Relaxed structures from a DFT study of the reaction SiH4(g) → SiH3* + H* (dissociative adsorption) at two bonded surface atoms (bare Ge and bare Ge) on otherwise H-covered Si(110)

They can include metastable forms and reference structures, such as a clean host or a free molecule. Learned potentials proposed many of the starting structures, and made any amorphous part.

A slab (Ge2H26Si59), relaxed in r2SCAN+rVV10 with the first 24 atoms held:
87
Lattice="11.5311 0 0 0 10.8716 0 0 0 25" pbc="T T F"
H 0 0.499 6
H 3.844 0.499 6
H 7.687 0.499 6
H 1.922 3.578 6
H 5.766 3.578 6
H 9.609 3.578 6
H 0 5.934 6
H 3.844 5.934 6
H 7.687 5.934 6
H 1.922 9.014 6
H 5.766 9.014 6
H 9.609 9.014 6
Si 0 1.359 7.217
Si 3.844 1.359 7.217
Si 7.687 1.359 7.217
Si 1.922 2.718 7.217
Si 5.766 2.718 7.217
Si 9.609 2.718 7.217
Si 0 6.795 7.217
Si 3.844 6.795 7.217
Si 7.687 6.795 7.217
Si 1.922 8.154 7.217
Si 5.766 8.154 7.217
Si 9.609 8.154 7.217
Si -0.001 0 9.13
Si 3.842 0.004 9.141
Si 1.924 4.073 9.131
Si 5.765 4.084 9.121
Si 9.612 4.079 9.13
Si 0.007 5.435 9.131
Si 3.839 5.437 9.13
Si 7.689 5.435 9.13
Si 1.921 9.516 9.13
Si 5.761 9.514 9.131
Si 9.609 9.513 9.128
Si 7.685 10.868 9.126
Si 0.005 1.356 11.049
Si 7.688 1.358 11.042
Si 5.757 2.708 11.027
Si 9.612 2.713 11.044
Si 3.834 6.804 11.043
Si 7.681 6.797 11.047
Si 9.614 8.142 11.039
Si 3.84 1.345 11.081
Si 1.926 2.716 11.051
Si 0.008 6.793 11.053
Si 1.922 8.173 11.059
Si 5.758 8.156 11.051
Si 5.743 4.117 12.925
Si 7.698 10.833 12.935
Si 0.006 0.007 12.976
Si 1.914 4.049 12.984
Si 9.606 4.074 12.96
Si 0.005 5.426 12.969
Si 3.81 5.445 12.959
Si 7.692 5.434 12.966
Si 1.948 9.541 12.984
Si 5.75 9.515 12.971
Si 9.633 9.499 12.953
Si 3.869 0.058 13.06
Ge 5.588 2.404 14.581
Si 7.701 1.329 14.844
Si 11.522 1.386 14.879
Si 1.951 2.671 14.883
Si 9.59 2.71 14.869
Si 0.006 6.798 14.874
Si 3.842 6.81 14.873
Si 7.693 6.806 14.871
Si 5.77 8.145 14.881
Si 9.618 8.143 14.869
Si 1.92 8.154 14.883
Ge 3.717 1.052 15.334
H 7.641 0.468 16.063
H 11.501 0.502 16.086
H 1.854 3.591 16.063
H 9.547 3.573 16.09
H 5.852 3.86 16.055
H 0.004 5.933 16.094
H 3.838 5.925 16.083
H 7.711 5.933 16.085
H 1.91 9.003 16.113
H 5.777 9.004 16.104
H 9.61 9.02 16.08
Si 5.56 3.764 17.54
H 4.103 3.587 17.7
H 6.315 2.602 18.057
H 6.033 5.03 18.145
